Relaxed structures: P63/mmc C(0001) on P21/c XeF3(10-1)

12 cells of C(0001) on 1 of XeF3(10-1), with [1-210] along [010]; the film is strained by +1.1% and −2.1% in the plane and +0.2% along its normal. The learned potential PET-MAD placed the film on the substrate, for up to three pairs of terminations. DFT then relaxed up to 6 Å on each side of the interface, with the rest of the substrate held and the rest of the film rigid, and the same atoms of each slab alone.

The interface (C96F54Xe18), relaxed in r2SCAN+rVV10:
168
Lattice="7.2131 0 0 0 8.5985 0 0 0 48" pbc="T T F"
F 4.309 8.28 7.107
F 2.807 5.882 7.219
F 4.903 4.331 8.506
Xe 3.604 7.118 8.537
Xe 3.554 2.836 8.627
F 2.232 1.31 8.723
F 0.636 7.8 9.336
F 6.485 1.696 9.385
F 4.358 8.363 9.884
F 2.901 5.974 9.99
Xe 7.209 0.459 10.738
F 5.857 6.235 10.661
Xe 0.018 4.758 10.815
F 1.393 3.278 10.975
F 4.329 3.582 11.743
F 2.963 1.132 11.797
F 0.736 7.854 12.119
F 6.556 1.682 12.151
F 4.996 8.178 13.099
Xe 3.607 2.412 13.164
F 2.217 5.244 13.23
Xe 3.607 6.711 13.164
F 6.51 5.696 13.982
F 0.629 3.217 14.063
F 4.236 3.718 14.505
F 2.904 1.24 14.585
F 5.824 1.692 15.338
Xe 0 0.225 15.404
Xe 0 4.524 15.404
F 1.39 7.356 15.469
F 4.309 7.808 16.222
F 2.977 5.329 16.303
F 6.584 5.83 16.744
F 0.703 3.352 16.825
Xe 3.607 2.337 17.643
F 4.996 3.804 17.578
Xe 3.607 6.636 17.643
F 2.217 0.869 17.708
F 6.51 1.321 18.461
F 0.629 7.442 18.542
F 4.236 7.943 18.983
F 2.904 5.464 19.064
F 5.824 5.916 19.817
Xe 0 0.15 19.882
F 1.39 2.982 19.948
Xe 0 4.449 19.882
F 4.309 3.434 20.701
F 2.977 0.955 20.782
F 6.584 1.456 21.223
F 0.703 7.576 21.303
F 5.007 8 22.039
Xe 3.643 2.244 22.114
Xe 3.629 6.532 22.095
F 2.25 5.064 22.164
F 0.545 3.092 23.057
F 6.498 5.577 23.172
F 4.346 3.521 23.425
F 2.967 1.095 23.558
Xe 0.072 0.047 24.422
F 5.883 1.486 24.398
F 1.472 7.2 24.449
Xe 0.064 4.343 24.491
F 2.99 5.085 25.116
F 4.411 7.502 25.07
F 0.833 3.088 25.784
F 6.822 5.604 25.936
Xe 3.695 6.324 26.476
Xe 3.734 2.019 26.744
F 5.072 3.52 26.662
F 2.388 0.527 26.811
F 2.93 5.142 27.835
F 4.497 7.513 27.808
C 1.996 0.238 30.487
C 4.4 0.241 30.503
C 6.802 0.24 30.474
C 1.995 1.662 30.484
C 4.399 1.665 30.497
C 6.805 1.664 30.468
C 0.794 2.391 30.472
C 3.196 2.39 30.5
C 5.602 2.389 30.48
C 0.792 3.815 30.481
C 3.199 3.814 30.51
C 5.601 3.813 30.485
C 1.995 4.538 30.505
C 4.4 4.541 30.509
C 6.802 4.54 30.478
C 1.995 5.962 30.509
C 4.399 5.965 30.518
C 6.805 5.964 30.484
C 0.794 6.69 30.487
C 3.196 6.689 30.521
C 5.602 6.688 30.501
C 0.792 8.114 30.478
C 3.199 8.112 30.509
C 5.601 8.112 30.494
C 0.837 0.952 33.868
C 3.243 0.951 33.872
C 5.645 0.951 33.869
C 2.04 1.676 33.87
C 4.444 1.678 33.871
C 6.847 1.676 33.867
C 2.038 3.1 33.87
C 4.443 3.102 33.871
C 6.849 3.101 33.867
C 0.837 3.827 33.869
C 3.24 3.826 33.873
C 5.646 3.826 33.87
C 0.837 5.251 33.87
C 3.242 5.25 33.874
C 5.645 5.25 33.871
C 2.04 5.975 33.873
C 4.444 5.977 33.874
C 6.847 5.976 33.87
C 2.038 7.399 33.872
C 4.443 7.401 33.873
C 6.848 7.4 33.869
C 0.837 8.126 33.869
C 3.24 8.125 33.873
C 5.646 8.125 33.87
C 2.059 0.225 37.205
C 4.463 0.225 37.205
C 6.867 0.225 37.205
C 2.059 1.652 37.205
C 4.463 1.652 37.205
C 6.867 1.652 37.205
C 0.857 2.374 37.205
C 3.261 2.374 37.205
C 5.665 2.374 37.205
C 0.857 3.801 37.205
C 3.261 3.801 37.205
C 5.665 3.801 37.205
C 2.059 4.524 37.205
C 4.463 4.524 37.205
C 6.867 4.524 37.205
C 2.059 5.951 37.205
C 4.463 5.951 37.205
C 6.867 5.951 37.205
C 0.857 6.674 37.205
C 3.261 6.674 37.205
C 5.665 6.674 37.205
C 0.857 8.101 37.205
C 3.261 8.101 37.205
C 5.665 8.101 37.205
C 0.829 0.91 40.727
C 3.233 0.91 40.727
C 5.637 0.91 40.727
C 2.031 1.633 40.728
C 4.435 1.633 40.728
C 6.839 1.633 40.728
C 2.031 3.06 40.727
C 4.435 3.06 40.727
C 6.839 3.06 40.727
C 0.829 3.782 40.728
C 3.233 3.782 40.728
C 5.637 3.782 40.728
C 0.829 5.209 40.727
C 3.233 5.209 40.727
C 5.637 5.209 40.727
C 2.031 5.932 40.728
C 4.435 5.932 40.728
C 6.839 5.932 40.728
C 2.031 7.359 40.727
C 4.435 7.359 40.727
C 6.839 7.359 40.727
C 0.829 8.082 40.728
C 3.233 8.082 40.728
C 5.637 8.082 40.728
